Relaxed structures: Fm-3m Au(110) on Pnma NdScO3(100)

4 cells of Au(110) on 1 of NdScO3(100), with [1-10] along [001]; the film is strained by −2.7% and −4.2% in the plane and +5.6% along its normal. The learned potential PET-MAD placed the film on the substrate, for up to three pairs of terminations. DFT then relaxed up to 6 Å on each side of the interface, with the rest of the substrate held and the rest of the film rigid, and the same atoms of each slab alone.

The interface (Au32Nd14O42Sc14), relaxed in r2SCAN+rVV10:
102
Lattice="5.5714 0 0 0 8.0038 0 0 0 46.08" pbc="T T F"
O 3.626 0.116 7.054
O 3.626 3.89 7.054
O 0.483 2.003 7.662
Nd 2.861 6.007 7.736
Sc 5.404 0.096 8
Sc 5.404 3.91 7.999
O 5.21 6.005 8.015
Nd 2.752 2.006 8.128
O 1.609 4.393 9.125
O 1.608 7.613 9.126
O 4.474 0.385 9.735
O 4.472 3.614 9.733
Nd 0.096 6.004 10.522
O 2.223 2.002 10.637
Sc 2.748 0.015 10.848
Sc 2.747 3.989 10.849
O 3.317 6.004 10.98
Nd 5.493 2.002 11.187
O 1.1 4.459 12.04
O 1.1 7.546 12.04
O 3.886 0.458 12.63
O 3.886 3.544 12.63
Nd 2.701 6.003 13.456
O 0.606 2.001 13.552
Sc 0 0 13.784
Sc 0 4.002 13.784
O 4.965 6.003 14.016
Nd 2.87 2.001 14.112
O 1.685 4.459 14.938
O 1.685 7.546 14.938
O 4.471 0.458 15.528
O 4.471 3.544 15.528
O 2.179 2.001 16.45
Nd 0.084 6.003 16.354
Sc 2.786 0 16.682
Sc 2.786 4.002 16.682
O 3.392 6.003 16.914
Nd 5.487 2.001 17.01
O 1.1 4.459 17.836
O 1.1 7.546 17.836
O 3.886 0.458 18.426
O 3.886 3.544 18.426
O 0.606 2.001 19.348
Nd 2.701 6.003 19.252
Sc 0 0 19.58
Sc 0 4.002 19.58
O 4.965 6.003 19.812
Nd 2.87 2.001 19.908
O 1.685 4.459 20.734
O 1.685 7.546 20.734
O 4.457 0.454 21.317
O 4.457 3.548 21.316
Nd 0.075 6.001 22.126
O 2.184 2 22.265
Sc 2.791 0.012 22.482
Sc 2.789 3.989 22.483
O 3.369 6.002 22.712
Nd 5.465 2.002 22.833
O 1.057 4.414 23.573
O 1.059 7.588 23.572
O 3.907 0.472 24.24
O 3.904 3.529 24.239
Nd 2.796 6 25.046
O 0.5 1.999 25.192
Sc 0.076 4.076 25.323
Sc 0.079 7.927 25.314
O 5.02 6.003 25.519
Nd 2.751 2.002 25.727
O 1.901 4.209 26.193
O 1.906 7.803 26.19
Au 4.363 3.817 28.235
Au 1.559 3.86 28.325
Au 1.567 7.905 28.338
Au 4.369 7.971 28.258
Au 0.152 5.89 29.709
Au 2.989 5.888 29.712
Au 0.177 1.898 29.772
Au 2.973 1.898 29.764
Au 1.558 3.914 31.264
Au 4.346 3.91 31.317
Au 1.559 7.872 31.253
Au 4.346 7.886 31.313
Au 0.165 1.892 32.805
Au 2.944 1.892 32.804
Au 0.166 5.897 32.829
Au 2.944 5.897 32.822
Au 1.554 3.894 34.351
Au 4.34 3.894 34.351
Au 1.554 7.896 34.351
Au 4.34 7.896 34.351
Au 0.163 1.893 35.878
Au 2.948 1.893 35.878
Au 0.163 5.895 35.878
Au 2.948 5.895 35.878
Au 1.555 3.892 37.494
Au 4.341 3.892 37.494
Au 1.555 7.894 37.494
Au 4.341 7.894 37.494
Au 0.165 1.892 38.91
Au 2.951 1.892 38.91
Au 0.165 5.894 38.91
Au 2.951 5.894 38.91

The strained slab of Fm-3m Au(110) alone (Au32), relaxed in r2SCAN+rVV10:
32
Lattice="5.5714 0 0 0 8.0038 0 0 0 24" pbc="T T F"
Au 1.528 3.89 6.702
Au 4.314 3.89 6.703
Au 1.528 7.894 6.7
Au 4.314 7.894 6.7
Au 0.135 1.889 8.119
Au 2.921 1.889 8.12
Au 0.135 5.892 8.116
Au 2.92 5.892 8.116
Au 1.528 3.891 9.717
Au 4.314 3.891 9.718
Au 1.529 7.89 9.718
Au 4.315 7.891 9.718
Au 0.136 1.888 11.225
Au 2.921 1.889 11.225
Au 0.136 5.89 11.226
Au 2.921 5.89 11.226
Au 1.528 3.889 12.782
Au 4.313 3.889 12.782
Au 1.528 7.891 12.782
Au 4.313 7.891 12.782
Au 0.136 1.887 14.309
Au 2.922 1.887 14.309
Au 0.136 5.889 14.309
Au 2.922 5.889 14.309
Au 1.529 3.887 15.925
Au 4.315 3.887 15.925
Au 1.529 7.888 15.925
Au 4.315 7.888 15.925
Au 0.139 1.887 17.341
Au 2.924 1.887 17.341
Au 0.139 5.888 17.341
Au 2.924 5.888 17.341
